Relaxed surfaces of Li2WReN4 (Pmma)

Miller indices refer to the conventional cell with roughly a = 10.4 Å, b = 2.9 Å, c = 4.9 Å. A slab's termination, or an adsorbate's site, needn't be the most stable one. Unless it was free, the lattice is the bulk crystal's, which may come from another functional.

A (100) slab (8 Li, 16 N, 4 Re and 4 W atoms), relaxed in r2SCAN:
32
Lattice="4.9579 0 0 0 5.7209 0 0 0 25.3161" pbc="T T F"
Li 4.947 0.094 7.743
Li 2.476 4.2 7.739
N 0.814 1.428 8.806
N 3.32 2.865 8.809
N 0.823 4.316 8.763
N 3.308 5.696 8.764
W 1.648 0.012 10.03
Re 4.126 1.441 10.005
W 1.624 2.848 9.995
Re 4.147 4.277 10.025
N 3.308 2.861 11.245
N 0.828 4.288 11.231
N 3.314 5.714 11.229
N 0.807 1.433 11.254
Li 2.471 1.43 12.66
Li 4.955 2.859 12.661
Li 2.487 4.29 12.656
Li 0.003 5.719 12.655
N 1.65 0.001 14.071
N 4.13 1.427 14.086
N 1.644 2.854 14.087
N 4.151 4.294 14.062
Re 0.811 1.416 15.291
W 3.31 2.873 15.286
Re 0.832 4.302 15.311
W 3.333 5.709 15.321
N 1.638 0.005 16.507
N 4.144 4.289 16.51
N 4.135 1.455 16.553
N 1.65 2.836 16.552
Li 2.482 1.34 17.577
Li 0.011 2.954 17.573

A (100) slab (4 Li, 8 N, 2 Re and 2 W atoms), relaxed in r2SCAN with the first 8 atoms held:
16
Lattice="2.8605 0 0 0 4.9579 0 0 0 23.9009" pbc="T T F"
N 0 1.647 9.824
N 1.43 4.142 9.828
Li 0 0 11.243
Li 1.43 2.479 11.243
N 1.43 0.816 12.658
N 0 3.311 12.662
W 0 1.636 13.887
Re 1.43 4.134 13.887
N 0 1.63 7.436
N 1.43 4.138 7.423
W 0 3.318 8.527
Re 1.43 0.817 8.555
N 1.43 0.812 15.182
N 0 3.301 15.166
Li 1.43 2.47 16.154
Li 0 4.948 16.157

A (201) slab (24 Li, 48 N, 12 Re and 12 W atoms), relaxed in r2SCAN with the first 36 atoms held:
96
Lattice="5.7209 0 0 0 14.4976 0 0 0 24.9982" pbc="T T F"
Re 1.43 5.417 10.395
Re 4.291 5.417 10.395
W 0 13.221 10.987
W 2.86 13.221 10.987
N 1.43 11.764 11.229
N 4.291 11.764 11.229
N 0 0.763 11.371
N 2.86 0.763 11.371
Li 0 2.924 11.602
Li 2.86 2.924 11.602
Li 0 10.173 11.602
Li 2.86 10.173 11.602
N 0 5.086 11.833
N 2.86 5.086 11.833
N 1.43 8.583 11.974
N 4.291 8.583 11.974
W 0 7.125 12.217
W 2.86 7.125 12.217
Re 1.43 0.432 12.809
Re 4.291 0.432 12.809
N 0 13.473 13.047
N 2.86 13.473 13.047
N 1.43 2.45 13.165
N 4.291 2.45 13.165
Li 1.43 4.62 13.41
Li 4.291 4.62 13.41
Li 1.43 11.869 13.41
Li 4.291 11.869 13.41
N 1.43 6.79 13.655
N 4.291 6.79 13.655
N 0 10.265 13.774
N 2.86 10.265 13.774
Re 1.43 8.808 14.011
Re 4.291 8.808 14.011
W 0 2.115 14.604
W 2.86 2.115 14.604
N 4.291 9.117 6.606
N 1.43 8.718 7.206
W 2.865 9.903 7.521
W 5.716 9.903 7.521
N 0.025 11.844 7.689
N 2.836 11.844 7.688
N 4.291 2.493 7.861
N 1.43 2.412 7.973
Li 0.033 6.407 8.034
Li 2.828 6.407 8.034
Li 0.007 13.827 8.099
Li 2.853 13.827 8.099
N 1.43 5.069 8.323
N 4.291 5.113 8.337
W 2.865 3.551 8.637
W 5.716 3.551 8.637
Re 1.43 11.536 9.224
Re 4.291 11.549 9.2
N 2.892 9.992 9.452
N 5.689 9.992 9.451
N 1.43 13.573 9.498
N 4.291 13.582 9.495
Li 1.43 8.422 9.95
Li 1.43 1.314 9.964
Li 4.291 1.283 9.971
Li 4.291 8.433 10.014
N 0 6.883 10.113
N 2.861 6.883 10.113
N 1.43 3.4 10.189
N 4.291 3.382 10.158
N 0 4.22 14.849
N 1.43 0.667 14.905
N 4.291 0.667 14.905
N 2.86 4.223 14.857
Li 0 13.56 15.036
Li 0.001 6.3 15.058
Li 2.86 6.291 15.058
Li 2.86 13.596 15.161
N 2.86 8.437 15.478
N 0 8.451 15.477
N 1.408 12.034 15.593
N 4.313 12.034 15.592
W 0 10.497 15.839
W 2.86 10.484 15.807
Re 1.419 4.029 16.279
Re 4.302 4.031 16.277
N 0 2.608 16.767
N 2.861 2.646 16.77
Li 1.436 7.923 16.878
Li 4.285 7.908 16.874
Li 1.5 1.213 17.03
Li 4.225 1.214 17.029
N 1.428 5.603 17.002
N 4.293 5.607 16.996
N 1.457 10.203 17.292
N 4.263 10.205 17.292
Re 1.465 12.124 17.539
Re 4.256 12.125 17.539
N 2.86 13.44 17.602
N 0 12.523 18.647
